Relaxed surfaces of LiS6Nb12C15Ta6 (P31m)

Miller indices refer to the conventional cell with roughly a = 5.5 Å, c = 19.8 Å. A slab's termination, or an adsorbate's site, needn't be the most stable one. Unless it was free, the lattice is the bulk crystal's, which may come from another functional.

A (11-20) slab (60 C, 4 Li, 48 Nb, 24 S and 24 Ta atoms), relaxed in r2SCAN with the first 80 atoms held:
160
Lattice="9.5249 0 0 0 19.8081 0 0 0 28.65" pbc="T T F"
Ta 1.587 5.984 12.033
Ta 4.762 5.984 12.033
Ta 7.938 5.984 12.033
Ta 1.587 11.188 12.033
Ta 4.762 11.188 12.033
Ta 7.937 11.188 12.033
C 1.586 15.092 12.032
C 4.762 15.092 12.035
C 7.939 15.092 12.032
S 1.588 18.021 12.033
S 4.762 18.021 12.033
S 7.937 18.021 12.033
S 3.166 1.793 12.944
S 6.359 1.793 12.944
C 0 4.761 12.949
C 3.175 4.761 12.949
C 6.35 4.761 12.949
Nb 0 8.659 12.95
Nb 3.175 8.659 12.949
Nb 6.35 8.659 12.949
C 3.174 12.501 12.949
C 6.351 12.501 12.949
Nb 3.173 16.347 12.948
Nb 6.352 16.347 12.948
S 0 1.793 12.96
C 0 12.501 12.95
Nb 0 16.347 12.951
Li 4.762 0.083 13.866
Nb 1.587 3.45 13.866
Nb 7.937 3.45 13.866
Nb 4.762 3.453 13.866
C 1.587 7.277 13.866
C 4.762 7.277 13.866
C 7.937 7.277 13.866
C 1.587 9.987 13.866
C 4.762 9.986 13.866
C 7.937 9.987 13.866
Nb 1.587 13.851 13.866
Nb 4.762 13.852 13.866
Nb 7.937 13.851 13.866
Ta 0 5.984 14.783
Ta 3.175 5.984 14.782
Ta 6.35 5.984 14.782
Ta 0 11.188 14.782
Ta 3.175 11.188 14.782
Ta 6.35 11.188 14.782
C 0 15.092 14.784
C 3.176 15.092 14.782
C 6.348 15.092 14.782
S 0 18.021 14.782
S 3.175 18.021 14.783
S 6.35 18.021 14.783
S 1.597 1.793 15.694
S 4.762 1.793 15.71
S 7.928 1.793 15.694
C 1.588 4.761 15.699
C 4.762 4.761 15.699
C 7.937 4.761 15.699
Nb 1.588 8.659 15.699
Nb 4.762 8.659 15.699
Nb 7.937 8.659 15.699
C 1.588 12.501 15.699
C 4.762 12.501 15.7
C 7.937 12.501 15.699
Nb 1.589 16.347 15.698
Nb 4.762 16.347 15.701
Nb 7.936 16.347 15.698
Li 0 0.083 16.615
Nb 3.175 3.45 16.615
Nb 6.35 3.45 16.615
Nb 0 3.453 16.615
C 0 7.277 16.615
C 3.175 7.277 16.615
C 6.35 7.277 16.615
C 0 9.986 16.615
C 3.175 9.987 16.615
C 6.35 9.987 16.615
Nb 0 13.852 16.615
Nb 3.175 13.851 16.615
Nb 6.35 13.851 16.615
Nb 0 8.683 7.774
Nb 3.175 8.681 7.774
Nb 6.35 8.681 7.774
C 1.587 7.281 8.395
C 4.762 7.282 8.396
C 7.937 7.281 8.395
C 1.588 10.077 8.375
C 4.762 10.076 8.376
C 7.937 10.077 8.375
Ta 0 6.131 9.416
Ta 3.177 6.128 9.419
Ta 6.348 6.128 9.419
Ta 0 11.226 9.409
Ta 3.175 11.225 9.409
Ta 6.35 11.225 9.409
S 4.762 1.962 9.942
S 1.574 1.905 9.972
S 7.95 1.905 9.972
C 1.589 4.816 10.171
C 4.762 4.826 10.171
C 7.936 4.816 10.171
Nb 1.588 8.677 10.232
Nb 4.762 8.677 10.233
Nb 7.937 8.677 10.232
C 1.587 12.544 10.216
C 4.762 12.545 10.216
C 7.937 12.544 10.216
Nb 0 3.433 11.004
Nb 3.178 3.427 11.002
Nb 6.347 3.427 11.002
Li 0 0.096 11.109
C 0 7.285 11.118
C 3.175 7.286 11.12
C 6.35 7.286 11.12
C 0 10.03 11.088
C 3.175 10.03 11.089
C 6.35 10.03 11.089
Nb 0 13.757 11.268
Nb 3.174 13.754 11.267
Nb 6.351 13.754 11.267
Ta 1.587 6.004 17.368
Ta 4.762 6.006 17.368
Ta 7.938 6.004 17.368
Ta 1.587 11.277 17.376
Ta 4.762 11.278 17.376
Ta 7.938 11.277 17.376
C 1.588 15.057 17.601
C 4.762 15.058 17.605
C 7.937 15.057 17.601
S 4.762 17.961 17.636
S 1.582 17.971 17.65
S 7.943 17.971 17.65
C 0 4.909 18.444
C 3.17 4.906 18.443
C 6.355 4.906 18.443
C 0 12.402 18.418
C 3.175 12.403 18.417
C 6.35 12.403 18.417
Nb 0 16.311 18.602
Nb 3.17 16.31 18.6
Nb 6.355 16.31 18.6
S 0 1.893 18.697
S 3.184 1.9 18.75
S 6.341 1.9 18.75
Nb 1.579 3.701 19.183
Nb 4.762 3.722 19.191
Nb 7.946 3.701 19.183
Nb 1.588 13.716 19.221
Nb 4.762 13.715 19.22
Nb 7.937 13.716 19.221
Li 4.762 19.732 19.231
C 0 14.803 20.362
C 3.174 14.807 20.356
C 6.351 14.807 20.356
S 0 17.801 20.699
S 3.187 17.812 20.703
S 6.338 17.812 20.703
Nb 1.581 15.98 21.113
Nb 4.762 15.966 21.116
Nb 7.943 15.98 21.113

A (11-22) slab (60 C, 4 Li, 48 Nb, 24 S and 24 Ta atoms), relaxed in r2SCAN with the first 71 atoms held:
160
Lattice="9.5249 0 0 0 20.5573 0 0 0 27.7744" pbc="T T F"
C 0 14.007 11.722
C 3.174 14.006 11.721
C 6.351 14.006 11.721
S 1.597 2.952 11.931
S 4.762 2.956 11.947
S 7.928 2.952 11.931
S 0 19.816 12.011
S 3.175 19.816 12.011
S 6.35 19.816 12.011
Nb 1.587 15.553 12.243
Nb 4.762 15.554 12.243
Nb 7.937 15.553 12.243
Nb 0 4.798 12.375
Nb 3.175 4.795 12.376
Nb 6.35 4.795 12.376
Ta 1.587 7.482 12.581
Ta 4.762 7.482 12.582
Ta 7.938 7.482 12.581
Nb 0 10.305 12.749
Nb 3.175 10.305 12.749
Nb 6.35 10.305 12.749
C 0 16.994 12.796
C 3.176 16.994 12.794
C 6.348 16.994 12.794
Li 0 1.551 13.277
C 1.587 11.829 13.277
C 4.762 11.829 13.277
C 7.937 11.829 13.277
Nb 1.589 18.448 13.341
Nb 4.762 18.449 13.344
Nb 7.936 18.448 13.341
C 0 6.549 13.792
C 3.175 6.549 13.792
C 6.35 6.549 13.792
Ta 0 13.232 13.839
Ta 3.175 13.232 13.839
Ta 6.35 13.232 13.839
C 1.587 9.219 14.002
C 4.762 9.219 14.002
C 7.937 9.219 14.002
C 1.588 14.742 14.37
C 4.762 14.742 14.371
C 7.937 14.742 14.37
S 0 3.692 14.596
S 3.166 3.687 14.581
S 6.359 3.687 14.581
S 1.588 20.552 14.66
S 4.762 20.552 14.66
S 7.937 20.552 14.66
Nb 0 16.289 14.892
Nb 3.175 16.288 14.893
Nb 6.35 16.288 14.893
Nb 1.587 5.531 15.026
Nb 4.762 5.533 15.025
Nb 7.937 5.531 15.026
Ta 0 8.218 15.231
Ta 3.175 8.218 15.231
Ta 6.35 8.218 15.231
Nb 1.588 11.041 15.398
Nb 4.762 11.041 15.399
Nb 7.937 11.041 15.398
C 1.586 17.729 15.443
C 4.762 17.73 15.445
C 7.939 17.729 15.443
Li 4.762 2.287 15.926
C 0 12.565 15.926
C 3.175 12.565 15.926
C 6.35 12.565 15.926
Nb 0 19.184 15.993
Nb 3.173 19.184 15.99
Nb 6.352 19.184 15.99
Nb 0 8.935 7.78
Nb 3.175 8.933 7.78
Nb 6.35 8.933 7.78
C 1.588 10.431 7.994
C 4.762 10.431 7.995
C 7.937 10.431 7.994
Ta 0 11.815 8.692
Ta 3.176 11.813 8.692
Ta 6.349 11.813 8.692
C 1.588 7.742 8.753
C 4.762 7.741 8.751
C 7.937 7.742 8.753
C 1.588 13.297 9.086
C 4.762 13.299 9.084
C 7.937 13.297 9.086
S 1.589 18.822 9.119
S 7.936 18.822 9.119
S 4.762 19.036 9.232
Nb 0 14.735 9.753
Nb 3.172 14.732 9.754
Nb 6.353 14.732 9.754
Ta 0 6.903 10.037
Ta 3.176 6.903 10.038
Ta 6.349 6.903 10.038
Nb 1.587 9.58 10.149
Nb 4.762 9.58 10.149
Nb 7.938 9.58 10.149
C 1.586 16.195 10.12
C 4.762 16.219 10.11
C 7.939 16.195 10.12
C 0 11.135 10.624
C 3.175 11.136 10.625
C 6.35 11.136 10.625
Nb 0 17.716 10.557
Nb 3.185 17.716 10.562
Nb 6.34 17.716 10.562
Li 4.762 0.739 10.772
C 1.589 5.847 11.133
C 4.762 5.844 11.131
C 7.935 5.847 11.133
Ta 1.588 12.543 11.257
Ta 4.762 12.544 11.258
Ta 7.937 12.543 11.257
C 0 8.478 11.36
C 3.175 8.479 11.361
C 6.35 8.479 11.361
Ta 1.587 14.018 16.316
Ta 4.762 14.018 16.316
Ta 7.938 14.018 16.316
C 1.591 7.29 16.49
C 4.762 7.292 16.494
C 7.934 7.29 16.49
C 0 9.972 16.594
C 3.176 9.972 16.594
C 6.349 9.972 16.594
C 0 15.388 17.012
C 3.175 15.388 17.006
C 6.35 15.388 17.006
S 1.608 4.464 17.317
S 4.762 4.46 17.336
S 7.917 4.464 17.317
Nb 1.586 16.89 17.389
Nb 4.762 16.887 17.389
Nb 7.939 16.89 17.389
S 3.186 0.666 17.614
S 6.339 0.666 17.614
S 0 0.682 17.659
Ta 1.587 8.966 17.711
Ta 4.762 8.969 17.712
Ta 7.938 8.966 17.711
Nb 0 6.304 17.787
Nb 3.18 6.298 17.801
Nb 6.345 6.298 17.801
C 0 18.267 18.145
C 3.176 18.257 18.142
C 6.349 18.257 18.142
Li 0 3.054 18.334
Nb 1.596 19.596 18.537
Nb 4.762 19.59 18.54
Nb 7.929 19.596 18.537
C 0 8.24 19.066
C 3.171 8.247 19.07
C 6.354 8.247 19.07
Nb 1.59 7.302 20.126
Nb 4.762 7.31 20.131
Nb 7.935 7.302 20.126
S 0 5.42 20.197
S 3.179 5.448 20.232
S 6.346 5.448 20.232

A (11-21) slab (60 C, 4 Li, 48 Nb, 24 S and 24 Ta atoms), relaxed in r2SCAN with the first 68 atoms held:
160
Lattice="9.5249 0 0 -4.7624 19.998 0 0 0 27.8811" pbc="T T F"
Ta -1.587 11.964 11.642
Ta 1.587 11.964 11.642
Ta 4.762 11.964 11.642
Nb 0 4.176 11.797
Nb 3.175 4.173 11.798
Nb 6.35 4.173 11.798
Nb -3.173 17.2 11.839
Nb 0 17.2 11.842
Nb 3.173 17.2 11.839
Li 0 0.839 12.261
Ta -1.587 6.809 12.357
Ta 1.587 6.809 12.357
Ta 4.762 6.809 12.357
C -3.174 13.39 12.369
C 0 13.39 12.37
C 3.174 13.39 12.369
Nb 0 9.585 12.897
Nb 3.175 9.585 12.897
Nb 6.35 9.585 12.897
Nb -1.587 14.853 13.091
Nb 1.587 14.853 13.091
Nb 4.762 14.855 13.091
C 0 5.724 13.433
C 3.175 5.724 13.433
C 6.35 5.724 13.433
S -3.175 19.11 13.426
S 0 19.11 13.425
S 3.175 19.11 13.426
C -1.587 11.026 13.622
C 1.587 11.026 13.622
C 4.762 11.026 13.622
S 3.166 2.783 13.836
S 6.359 2.783 13.836
C -3.176 16.209 13.827
C 0 16.209 13.83
C 3.176 16.209 13.827
S 0 2.785 13.852
C -1.587 8.342 13.995
C 1.587 8.342 13.995
C 4.762 8.342 13.995
Ta 0 12.342 14.365
Ta 3.175 12.342 14.365
Ta 6.35 12.342 14.365
Nb 1.587 4.551 14.521
Nb 4.762 4.554 14.521
Nb 7.937 4.551 14.521
Nb -1.589 17.578 14.563
Nb 1.589 17.578 14.563
Nb 4.762 17.578 14.565
Li 4.762 1.217 14.984
Ta 0 7.187 15.081
Ta 3.175 7.187 15.08
Ta 6.35 7.187 15.08
C -1.588 13.768 15.092
C 1.588 13.768 15.092
C 4.762 13.768 15.093
Nb -1.588 9.963 15.62
Nb 1.588 9.963 15.62
Nb 4.762 9.963 15.621
Nb -3.175 15.231 15.815
Nb 0 15.233 15.814
Nb 3.175 15.231 15.815
S -1.588 19.488 16.149
S 1.588 19.488 16.149
S 4.762 19.488 16.149
C 1.588 6.102 16.157
C 4.762 6.102 16.157
C 7.937 6.102 16.157
Nb 0 8.878 7.771
Nb 3.175 8.878 7.77
Nb 6.35 8.878 7.77
C -1.588 10.338 8.172
C 1.588 10.338 8.172
C 4.762 10.337 8.174
C -1.588 7.575 8.583
C 1.588 7.575 8.583
C 4.762 7.576 8.584
Ta 0 11.62 9.036
Ta 3.175 11.619 9.036
Ta 6.349 11.619 9.036
C -1.588 13.036 9.642
C 1.588 13.036 9.642
C 4.762 13.039 9.64
Ta 0 6.585 9.753
Ta 3.177 6.583 9.756
Ta 6.348 6.583 9.756
Nb -1.587 9.219 10.207
Nb 1.587 9.219 10.207
Nb 4.762 9.219 10.208
Nb -3.173 14.37 10.519
Nb 0 14.373 10.519
Nb 3.173 14.37 10.519
S -1.587 18.456 10.516
S 1.587 18.456 10.516
S 4.762 18.589 10.607
C 1.589 5.411 10.708
C 4.762 5.415 10.705
C 7.936 5.411 10.708
S 4.762 2.58 10.923
C 0 10.68 10.87
C 3.175 10.68 10.87
C 6.35 10.68 10.87
S 1.578 2.53 10.953
S 7.947 2.53 10.953
C -1.584 15.757 11.1
C 1.584 15.757 11.1
C 4.762 15.766 11.103
C 0 7.967 11.278
C 3.175 7.969 11.279
C 6.35 7.969 11.279
C 0 11.414 16.361
C 3.174 11.413 16.361
C 6.35 11.413 16.361
C -1.59 16.587 16.607
C 1.59 16.587 16.607
C 4.762 16.587 16.61
S 1.592 3.18 16.666
S 4.762 3.175 16.665
S 7.933 3.18 16.666
C 3.175 8.748 16.659
C 6.35 8.748 16.659
C 0 8.75 16.659
Ta -1.587 12.795 16.929
Ta 1.587 12.795 16.929
Ta 4.762 12.796 16.929
Nb 0 4.95 17.344
Nb 3.166 4.952 17.352
Nb 6.359 4.952 17.352
Nb -3.175 17.988 17.38
Nb 0 17.982 17.379
Nb 3.175 17.988 17.38
Ta -1.587 7.595 17.618
Ta 1.587 7.595 17.618
Ta 4.762 7.595 17.617
Li 0 1.509 17.749
C -3.174 14.069 17.797
C 0 14.069 17.8
C 3.174 14.069 17.797
Nb -1.587 15.499 18.397
Nb 1.587 15.499 18.397
Nb 4.762 15.498 18.397
Li 4.762 2.12 18.809
C 0 6.707 18.868
C 3.171 6.707 18.869
C 6.354 6.707 18.869
S -3.184 19.781 19.239
S 3.184 19.781 19.239
C -3.175 16.754 19.345
C 3.175 16.754 19.345
S 0 19.764 19.252
C 0 16.762 19.351
S 0 3.774 19.644
S 3.175 3.791 19.7
S 6.35 3.791 19.7
Nb 1.578 5.644 19.802
Nb 7.947 5.644 19.802
Nb 4.762 5.669 19.812
Nb -1.598 18.024 19.922
Nb 1.598 18.024 19.922
Nb 4.762 18.021 19.923

A (11-23) slab (75 C, 5 Li, 60 Nb, 30 S and 30 Ta atoms), relaxed in r2SCAN with the first 110 atoms held:
200
Lattice="9.5249 0 0 -4.7624 21.457 0 0 0 30.4404" pbc="T T F"
C -3.176 17.456 11.745
C 0 17.457 11.748
C 3.176 17.456 11.745
Nb -1.589 18.966 12.109
Nb 1.589 18.966 12.109
Nb 4.762 18.968 12.111
Nb 0 10.813 12.527
Nb 3.175 10.813 12.527
Nb 6.35 10.813 12.527
S 1.597 3.415 12.623
S 4.762 3.421 12.638
S 7.928 3.415 12.623
Ta -1.587 7.99 12.709
Ta 1.587 7.99 12.709
Ta 4.762 7.991 12.709
Nb 0 5.301 12.836
Nb 3.175 5.299 12.837
Nb 6.35 5.299 12.837
C -1.587 12.39 12.863
C 1.587 12.39 12.863
C 4.762 12.39 12.863
Ta 0 13.852 13.247
Ta 3.175 13.852 13.247
Ta 6.35 13.852 13.247
S -1.588 21.217 13.158
S 1.588 21.217 13.158
S 4.762 21.217 13.158
C -1.588 15.416 13.588
C 1.588 15.416 13.588
C 4.762 15.416 13.589
C -1.587 9.889 13.904
C 1.587 9.889 13.904
C 4.762 9.889 13.904
Nb -3.175 17.014 13.915
Nb 0 17.016 13.915
Nb 3.175 17.014 13.915
C 0 7.214 14.026
C 3.175 7.214 14.025
C 6.35 7.214 14.025
Li 0 2.191 14.131
C -1.586 18.513 14.283
C 1.586 18.513 14.283
C 4.762 18.514 14.286
Nb -3.173 20.023 14.647
Nb 0 20.025 14.65
Nb 3.173 20.023 14.647
Nb -1.588 11.87 15.065
Nb 1.588 11.87 15.065
Nb 4.762 11.87 15.065
S 0 4.478 15.176
S 3.166 4.472 15.162
S 6.359 4.472 15.162
Ta 0 9.048 15.248
Ta 3.175 9.047 15.247
Ta 6.35 9.047 15.247
Nb 1.587 6.356 15.376
Nb 4.762 6.358 15.374
Nb 7.937 6.356 15.376
C 0 13.447 15.401
C 3.175 13.447 15.401
C 6.35 13.447 15.401
S 1.588 0.817 15.697
S 4.762 0.817 15.696
S 7.937 0.817 15.697
Ta -1.587 14.909 15.785
Ta 1.587 14.909 15.785
Ta 4.762 14.909 15.785
C -3.174 16.473 16.126
C 0 16.473 16.127
C 3.174 16.473 16.126
C 0 10.946 16.442
C 3.175 10.946 16.442
C 6.35 10.946 16.442
Nb -1.587 18.071 16.454
Nb 1.587 18.071 16.454
Nb 4.762 18.073 16.453
C -1.588 8.271 16.564
C 1.588 8.271 16.564
C 4.762 8.271 16.564
Li 4.762 3.248 16.67
C -3.176 19.57 16.822
C 0 19.571 16.824
C 3.176 19.57 16.822
Nb -1.589 21.081 17.185
Nb 1.589 21.081 17.185
Nb 4.762 21.082 17.188
Nb 0 12.927 17.604
Nb 3.175 12.927 17.603
Nb 6.35 12.927 17.603
S 1.597 5.529 17.7
S 4.762 5.535 17.715
S 7.928 5.529 17.7
Ta -1.587 10.105 17.786
Ta 1.587 10.105 17.786
Ta 4.762 10.105 17.786
Nb 0 7.415 17.913
Nb 3.175 7.413 17.914
Nb 6.35 7.413 17.914
C -1.587 14.504 17.939
C 1.587 14.504 17.939
C 4.762 14.504 17.939
S 0 1.874 18.235
S 3.175 1.874 18.235
S 6.35 1.874 18.235
Ta -3.175 15.966 18.323
Ta 0 15.966 18.323
Ta 3.175 15.966 18.323
C -1.588 17.53 18.665
C 1.588 17.53 18.665
C 4.762 17.53 18.666
Nb 0 8.841 7.764
Nb 3.175 8.84 7.764
Nb 6.35 8.84 7.764
C -1.587 10.351 7.794
C 1.587 10.351 7.794
C 4.762 10.351 7.794
S -1.587 18.747 7.827
S 1.587 18.747 7.827
S 4.762 18.731 7.816
Ta 0 11.809 8.313
Ta 3.175 11.809 8.313
Ta 6.35 11.809 8.313
C -1.587 13.328 8.527
C 1.587 13.328 8.527
C 4.762 13.328 8.526
C -1.588 7.781 8.88
C 1.588 7.781 8.88
C 4.762 7.781 8.879
Nb -3.175 14.84 9.019
Nb 0 14.84 9.018
Nb 3.175 14.84 9.019
C -1.583 16.325 9.173
C 1.583 16.325 9.173
C 4.762 16.323 9.172
Nb -3.171 17.868 9.418
Nb 0 17.864 9.431
Nb 3.171 17.868 9.418
Nb -1.587 9.78 10.035
Nb 1.587 9.78 10.035
Nb 4.762 9.78 10.035
Ta 0 7.105 10.257
Ta 3.176 7.105 10.258
Ta 6.349 7.105 10.258
C 0 11.379 10.316
C 3.175 11.379 10.316
C 6.35 11.379 10.316
S -3.176 20.091 10.56
S 0 20.124 10.564
S 3.176 20.091 10.56
Ta -1.588 12.851 10.759
Ta 1.588 12.851 10.759
Ta 4.762 12.852 10.759
C -3.176 14.376 11.073
C 0 14.378 11.072
C 3.176 14.376 11.073
C 0 8.832 11.375
C 3.175 8.833 11.376
C 6.35 8.833 11.376
Nb -1.588 15.987 11.398
Nb 1.588 15.987 11.398
Nb 4.762 15.988 11.396
C 1.59 6.188 11.472
C 4.762 6.184 11.47
C 7.935 6.188 11.472
Li 4.762 1.183 11.857
C -1.587 12.015 18.925
C 1.587 12.015 18.925
C 4.762 12.015 18.924
Nb -3.176 19.049 18.859
Nb 0 19.049 18.859
Nb 3.176 19.049 18.859
Li 0 4.335 18.963
C 3.171 9.337 19.149
C 6.354 9.337 19.149
C 0 9.337 19.15
C -1.589 20.539 19.42
C 1.589 20.539 19.42
C 4.762 20.541 19.425
Nb 1.589 0.479 19.545
Nb 4.762 0.476 19.543
Nb 7.936 0.479 19.545
Ta 0 11.162 20.148
Ta 3.175 11.162 20.147
Ta 6.349 11.162 20.147
S 0 6.619 20.336
S 3.163 6.633 20.336
S 6.362 6.633 20.336
Nb -1.58 8.515 20.57
Nb 1.58 8.515 20.57
Nb 4.762 8.536 20.558
C -1.59 10.613 21.584
C 1.59 10.613 21.584
C 4.762 10.615 21.589
Li 4.762 5.901 21.906
Nb 0 9.817 22.758
Nb 3.162 9.828 22.756
Nb 6.363 9.828 22.756
S -1.587 7.989 23.096
S 1.587 7.989 23.096
S 4.762 7.981 23.093

A (2-1-11) slab (60 C, 4 Li, 48 Nb, 24 S and 24 Ta atoms), relaxed in r2SCAN with the first 92 atoms held:
160
Lattice="9.5249 0 0 4.7624 19.998 0 0 0 29.5765" pbc="T T F"
Nb 3.175 12.963 11.795
Nb 6.35 12.963 11.795
Nb 9.525 12.964 11.795
S 3.166 0.768 11.948
S 6.359 0.768 11.948
S 9.525 0.766 11.964
Ta 4.762 10.2 12.337
Ta 7.937 10.2 12.337
Ta 11.112 10.2 12.337
C 3.175 3.708 12.361
C 6.35 3.708 12.361
C 9.525 3.707 12.361
Li 9.525 18.946 12.626
Nb 3.175 7.569 12.897
Nb 6.35 7.569 12.897
Nb 9.525 7.569 12.897
C 4.762 14.067 12.875
C 7.939 14.067 12.873
C 11.111 14.067 12.873
Nb 1.587 2.283 13.089
Nb 4.762 2.286 13.089
Nb 7.937 2.283 13.089
S 4.762 16.968 13.276
S 7.937 16.968 13.277
S 11.113 16.968 13.277
C 3.174 11.374 13.425
C 6.351 11.374 13.425
C 9.525 11.374 13.426
C 1.587 6.074 13.615
C 4.762 6.074 13.615
C 7.937 6.074 13.615
C 4.762 8.757 13.987
C 7.937 8.758 13.987
C 11.112 8.758 13.987
Nb 6.352 15.184 13.953
Nb 9.525 15.184 13.956
Nb 12.698 15.184 13.953
Ta 3.175 4.667 14.345
Ta 6.35 4.667 14.345
Ta 9.525 4.667 14.345
Nb 4.762 12.586 14.519
Nb 7.937 12.585 14.519
Nb 11.112 12.585 14.519
S 1.597 0.39 14.671
S 4.762 0.388 14.687
S 7.928 0.39 14.671
C 1.588 3.329 15.085
C 4.762 3.329 15.085
C 7.937 3.329 15.085
Ta 3.175 9.822 15.06
Ta 6.35 9.822 15.06
Ta 9.525 9.822 15.061
Li 4.762 18.568 15.349
Nb 4.762 7.191 15.621
Nb 7.937 7.191 15.62
Nb 11.113 7.191 15.62
C 6.348 13.689 15.596
C 9.525 13.688 15.599
C 12.701 13.689 15.596
Nb 3.175 1.905 15.812
Nb 6.35 1.905 15.812
Nb 9.525 1.908 15.813
S 6.35 16.59 16
S 9.525 16.59 16
S 12.7 16.59 16
C 4.762 10.996 16.149
C 7.937 10.996 16.148
C 11.113 10.996 16.148
C 3.175 5.696 16.338
C 6.35 5.696 16.338
C 9.525 5.696 16.338
C 3.175 8.38 16.711
C 6.35 8.38 16.711
C 9.525 8.379 16.711
Nb 4.762 14.806 16.68
Nb 7.936 14.806 16.677
Nb 11.114 14.806 16.677
Ta 1.587 4.289 17.068
Ta 4.762 4.289 17.069
Ta 7.938 4.289 17.068
Nb 3.175 12.207 17.242
Nb 6.35 12.207 17.242
Nb 9.525 12.208 17.242
S 3.166 0.012 17.395
S 6.359 0.012 17.395
S 9.525 0.01 17.411
C 3.175 2.951 17.808
C 6.35 2.951 17.808
C 9.525 2.951 17.808
Ta 4.762 9.444 17.784
Ta 7.937 9.444 17.784
Ta 11.112 9.444 17.784
Nb 3.175 8.282 7.789
Nb 6.35 8.282 7.789
Nb 9.525 8.285 7.789
C 4.762 6.816 8.229
C 7.937 6.816 8.227
C 11.112 6.816 8.227
C 4.762 9.588 8.568
C 7.937 9.59 8.566
C 11.113 9.59 8.566
S 1.582 1.308 8.983
S 4.762 1.331 9.005
S 7.943 1.308 8.983
Ta 3.176 5.538 9.099
Ta 6.349 5.538 9.099
Ta 9.525 5.547 9.095
C 1.589 4.135 9.646
C 7.936 4.135 9.646
C 4.762 4.142 9.65
Ta 3.175 10.601 9.74
Ta 6.35 10.601 9.74
Ta 9.525 10.602 9.741
Li 4.762 19.739 9.787
Nb 4.762 7.961 10.222
Nb 7.937 7.962 10.221
Nb 11.113 7.962 10.221
Nb 3.184 2.659 10.253
Nb 6.341 2.659 10.253
Nb 9.525 2.686 10.252
C 4.762 11.842 10.668
C 7.937 11.838 10.672
C 11.112 11.838 10.672
C 3.175 6.453 10.927
C 6.35 6.453 10.927
C 9.525 6.453 10.926
C 3.175 9.186 11.243
C 6.35 9.186 11.243
C 9.525 9.186 11.243
Ta 1.587 5.018 11.702
Ta 4.762 5.014 11.699
Ta 7.938 5.018 11.702
Li 9.525 18.024 17.891
Nb 1.585 1.638 18.328
Nb 4.762 1.643 18.323
Nb 7.94 1.638 18.328
C 4.762 13.257 18.394
C 7.935 13.264 18.388
C 11.115 13.264 18.388
S 4.762 16.127 18.845
C 3.175 10.461 18.887
C 6.35 10.461 18.887
C 9.525 10.459 18.889
S 7.943 16.138 18.85
S 11.107 16.138 18.85
Nb 6.345 14.363 19.558
Nb 9.525 14.353 19.56
Nb 12.705 14.363 19.558
Nb 4.762 11.702 19.81
Nb 7.937 11.704 19.806
Nb 11.113 11.704 19.806
C 3.173 12.616 21.083
C 6.352 12.616 21.083
C 9.525 12.611 21.087
S 9.525 15.52 21.847
S 6.351 15.524 21.856
S 12.698 15.524 21.856
Nb 4.762 13.664 22
Nb 7.937 13.658 22.007
Nb 11.113 13.658 22.007
